Computed properties of BaAuGaSn2 (I4mm)

BaAuGaSn2 was modelled from BaPtGaSn2 (I4mm; itself a constructed crystal) by replacing Pt by Au.

Method
Our DFT code relaxed the cell in r2SCAN, with our DFT code's soft PAW datasets, plane waves to 500 eV, Gaussian smearing of 0.1 eV. A copy was also relaxed with PBEsol (our DFT code).

Computing times, on virtual CPUs of a shared AMD EPYC server
Method | k-points | One run
r2SCAN (our DFT code) | 8×8×8 | 98 s on 1 CPU
PBEsol (our DFT code) | 8×8×8 | 54 s on 1 CPU
MS-B86bl (VASP) | 8×8×8 | not given
r2SCAN+SOC (our DFT code) | 8×8×8 | 1.7 min on 2 CPUs
HSE06 (our DFT code) | 7×7×7 | 64 s on 6 CPUs
HISS (our DFT code) | 7×7×7 | 59 s on 6 CPUs
One run is the wall time to compute the 5-atom cell from scratch, at fixed geometry with those k-points, plus any analysis of its bands, orbitals and charges, which differs between methods.

The plasma energy is the unscreened one, from the bands' slopes on the Fermi surface, which was sampled on a fine grid of its own, and not on the k-mesh. It is not the plasmon's energy, which is shifted by transitions between bands. Among metals that have been measured, Drude fits to optical data mostly come within 10% of such values for simple and noble metals. They are up to about 40% lower for transition metals and their compounds, and lower still for strongly correlated ones. The mean over directions is a root mean square, and can be far from the value in any one direction: here the values in the basal plane and along c differ by a factor of up to 1.6. Spin-orbit coupling can matter with Au: in tests on metals with 5d elements, it lowered the plasma energy by 5% typically and 17% at most. The resistivity is only the part that phonons cause in a perfect, ordered crystal, by the Boltzmann equation with harmonic phonons and no thermal expansion. In tests, half of 74 compounds measured 1.1 to 2 times r2SCAN's value, or 1.2 to 2.1 times PBEsol's, in part from their defects. A quarter measured more, carbides often several times as much, and a few about a third less than was computed. Spin-orbit coupling is left out, and can matter with Au: in tests with Ta, W, Re, Ir and Pt, leaving it out put the resistivity 4 to 36% low. The mean over directions is the inverse of the mean conductivity, and is near a polycrystal's value.

Properties
Formation energy (eV/atom): r2SCAN gives −0.593, PBEsol gives −0.609
Volume per atom (Å³): r2SCAN gives 26.26, PBEsol gives 25.50
Resistivity from phonons at 300 K (mean over directions), in μΩ cm: r2SCAN gives 20.0, PBEsol gives 18.3
Drude plasma energy (mean over directions), in eV: r2SCAN gives 5.08, PBEsol gives 5.01

It has no band gap in r2SCAN. It has none in HSE06 or HISS either.

Stability
At 0 K, r2SCAN finds no imaginary vibration in a supercell of 135 atoms.

Structure
The crystal is tetragonal (I4mm). Its primitive cell in POSCAR format:
BaAuGaSn2
1.0
-4.8263 0 0
0 4.8263 0
2.4131 -2.4131 -5.6361
Ga Sn Ba Au
1 2 1 1
Direct
0.4032 0.4032 0.8064
0.7597 0.2597 0.5194
0.2597 0.7597 0.5194
0.0073 0.0073 0.0146
0.6288 0.6288 0.2575